Relaxed structures from a DFT study of the gas-phase reaction Ru(C6H6) + Si(OH)(NH2)3 → RuH(OSi(NH2)3)(C6H6); second reactant: a molecular model of a silanol on nitride, surface modeled: silicon nitride

They can include metastable forms and fragments. Learned potentials proposed many of the starting structures.

A free molecule (6 C, 13 H, 3 N, 1 O, 1 Ru and 1 Si atoms, singlet), relaxed in ωB97X-D3(BJ):
25
pbc="F F F"
Ru -0.095 0.159 -1.366
C 0.709 -1.109 -2.936
H 0.817 -0.829 -3.985
C -0.508 -1.639 -2.456
H -1.355 -1.776 -3.13
C -0.678 -1.825 -1.05
H -1.654 -2.12 -0.66
C 0.436 -1.707 -0.145
H 0.277 -1.888 0.919
C 1.627 -1.171 -0.616
H 2.438 -0.929 0.074
C 1.715 -0.758 -1.994
H 2.602 -0.221 -2.338
H -0.975 1.024 -2.382
N 1.015 0.886 2.326
H 1.305 -0.074 2.401
H 1.781 1.534 2.408
Si -0.457 1.351 1.567
N -0.746 2.935 2.163
H -1.309 3.572 1.622
H -0.773 3.138 3.149
N -1.523 0.043 1.998
H -1.696 -0.108 2.982
H -2.399 0.015 1.493
O -0.558 1.496 -0.046

The reactants' complex (6 C, 13 H, 3 N, 1 O, 1 Ru and 1 Si atoms, triplet), relaxed in ωB97X-D3(BJ):
25
pbc="F F F"
Ru -0.373 -1.226 0.097
C -0.809 -2.091 -1.874
H -1.767 -2.439 -2.265
C 0.027 -2.981 -1.142
H -0.295 -4.008 -0.962
C 1.266 -2.518 -0.612
H 1.899 -3.195 -0.034
C 1.686 -1.179 -0.85
H 2.65 -0.835 -0.465
C 0.863 -0.301 -1.603
H 1.179 0.73 -1.775
C -0.388 -0.749 -2.11
H -1.012 -0.077 -2.705
N -0.938 0.216 1.717
H -0.467 -0.066 2.57
H -1.937 0.11 1.862
Si -0.465 1.82 1.143
N -0.962 3.164 2.057
H -0.525 3.448 2.916
H -1.782 3.698 1.821
N 1.235 1.756 1.237
H 1.712 0.934 0.899
H 1.78 2.596 1.131
O -1.277 2.01 -0.271
H -1.299 1.184 -0.78
